Relaxed structures: P4/nmm AgLaOS(102) on P4/nmm PrSF(001)

1 cell of AgLaOS(102) on 3 of PrSF(001), with [010] along [100]; the film is strained by −1.7% and −2.0% in the plane and +1.9% along its normal. The learned potential PET-MAD placed the film on the substrate, for up to three pairs of terminations. DFT then relaxed up to 6 Å on each side of the interface, with the rest of the substrate held and the rest of the film rigid, and the same atoms of each slab alone.

The interface (12 Ag, 18 F, 12 La, 12 O, 18 Pr and 30 S atoms), relaxed in r2SCAN+rVV10:
102
Lattice="3.9719 0 0 0 11.9158 0 0 0 51.2" pbc="T T F"
S 1.99 0 6.698
S 1.99 3.972 6.698
S 1.99 7.944 6.698
Pr 0.005 1.98 7.628
Pr 0.005 5.952 7.628
Pr 0.005 9.924 7.628
F 1.989 1.982 9.271
F 0.006 3.967 9.273
F 1.989 5.954 9.271
F 0.006 7.939 9.273
F 1.989 9.926 9.271
F 0.006 11.911 9.273
Pr 1.987 3.97 10.899
Pr 1.987 7.942 10.899
Pr 1.987 11.914 10.899
S 0 1.986 11.767
S 0 5.958 11.767
S 0 9.93 11.767
S 1.986 0 13.841
S 1.986 3.972 13.841
S 1.986 7.944 13.841
Pr 0 1.986 14.687
Pr 0 5.958 14.687
Pr 0 9.93 14.687
F 0 0 16.268
F 1.986 1.986 16.268
F 0 3.972 16.268
F 1.986 5.958 16.268
F 0 7.944 16.268
F 1.986 9.93 16.268
Pr 1.986 0 17.85
Pr 1.986 3.972 17.85
Pr 1.986 7.944 17.85
S 0 1.986 18.696
S 0 5.958 18.696
S 0 9.93 18.696
S 1.986 0 20.769
S 1.986 3.972 20.769
S 1.986 7.944 20.769
Pr 0.003 2.01 21.584
Pr 3.971 9.899 21.605
Pr 3.97 5.966 21.678
F 0.003 11.901 23.142
F 1.997 2.003 23.185
F 0.001 3.939 23.22
F 1.98 5.943 23.196
F 1.983 9.927 23.24
F 3.968 8.005 23.258
Pr 1.99 0.015 24.621
Pr 1.984 3.965 24.849
Pr 1.973 7.941 24.941
S 3.961 5.931 25.512
S 0.024 1.915 25.645
S 3.963 10.088 25.803
O 1.955 7.747 27.293
Ag 1.912 1.557 27.645
S 1.946 4.334 27.942
La 3.933 6.712 28.318
La 1.938 9.933 28.39
S 3.876 0.412 28.924
Ag 3.916 3.05 29.074
O 3.924 8.883 29.121
Ag 1.929 4.264 30.669
O 1.927 10.227 30.705
S 1.933 6.891 30.937
La 1.925 0.606 31.402
La 3.916 9.307 31.531
S 3.918 3.036 31.887
Ag 3.916 5.643 32.203
O 3.912 11.545 32.25
O 1.928 1.002 33.741
Ag 1.929 6.942 33.727
S 1.929 9.556 34.097
La 1.929 3.251 34.458
La 3.912 0.065 34.571
S 3.914 5.668 34.939
O 3.915 2.319 35.292
Ag 3.915 8.273 35.291
O 1.928 3.667 36.81
Ag 1.929 9.606 36.796
S 1.929 0.305 37.167
La 1.929 5.916 37.528
La 3.912 2.73 37.641
S 3.914 8.333 38.009
O 3.915 4.983 38.361
Ag 3.915 10.938 38.36
Ag 1.927 0.403 39.841
O 1.928 6.334 39.88
S 1.93 2.998 40.219
La 1.928 8.608 40.516
La 3.91 5.389 40.701
S 3.916 11 41.05
Ag 3.913 1.655 41.435
O 3.915 7.673 41.374
Ag 1.928 2.909 42.891
O 1.928 9.041 42.875
S 1.929 5.745 43.525
La 3.914 8.103 43.644
La 1.931 11.249 43.668
S 3.916 1.742 44.136
Ag 3.913 4.337 44.204
O 3.917 10.319 44.427

The strained slab of P4/nmm AgLaOS(102) alone (12 Ag, 12 La, 12 O and 12 S atoms), relaxed in r2SCAN+rVV10:
48
Lattice="3.9719 0 0 0 11.9158 0 0 0 30.24" pbc="T T F"
O 1.928 7.625 6.708
Ag 1.929 1.685 6.969
S 1.929 4.283 7.048
La 3.914 6.677 7.468
La 1.928 9.829 7.512
S 3.915 0.287 7.68
Ag 3.914 3.102 8.25
O 3.914 8.891 8.27
Ag 1.928 4.343 9.721
O 1.928 10.251 9.785
S 1.928 6.932 10.111
La 1.927 0.625 10.454
La 3.914 9.318 10.639
S 3.914 3.019 10.961
Ag 3.914 5.61 11.305
O 3.913 11.592 11.288
O 1.928 1.028 12.809
Ag 1.929 6.968 12.795
S 1.928 9.582 13.165
La 1.928 3.277 13.527
La 3.912 0.091 13.64
S 3.914 5.694 14.008
O 3.914 2.345 14.36
Ag 3.914 8.299 14.359
O 1.928 3.693 15.879
Ag 1.929 9.632 15.864
S 1.928 0.33 16.235
La 1.928 5.941 16.596
La 3.912 2.756 16.709
S 3.914 8.359 17.077
O 3.914 5.009 17.429
Ag 3.914 10.964 17.428
Ag 1.926 0.429 18.909
O 1.927 6.359 18.948
S 1.929 3.024 19.287
La 1.927 8.634 19.584
La 3.91 5.415 19.769
S 3.916 11.026 20.118
O 3.915 7.699 20.442
Ag 3.913 1.681 20.503
O 1.927 9.067 21.943
Ag 1.927 2.934 21.96
S 1.928 5.771 22.593
La 3.913 8.129 22.712
La 1.931 11.275 22.736
S 3.916 1.768 23.204
Ag 3.912 4.362 23.272
O 3.917 10.344 23.496
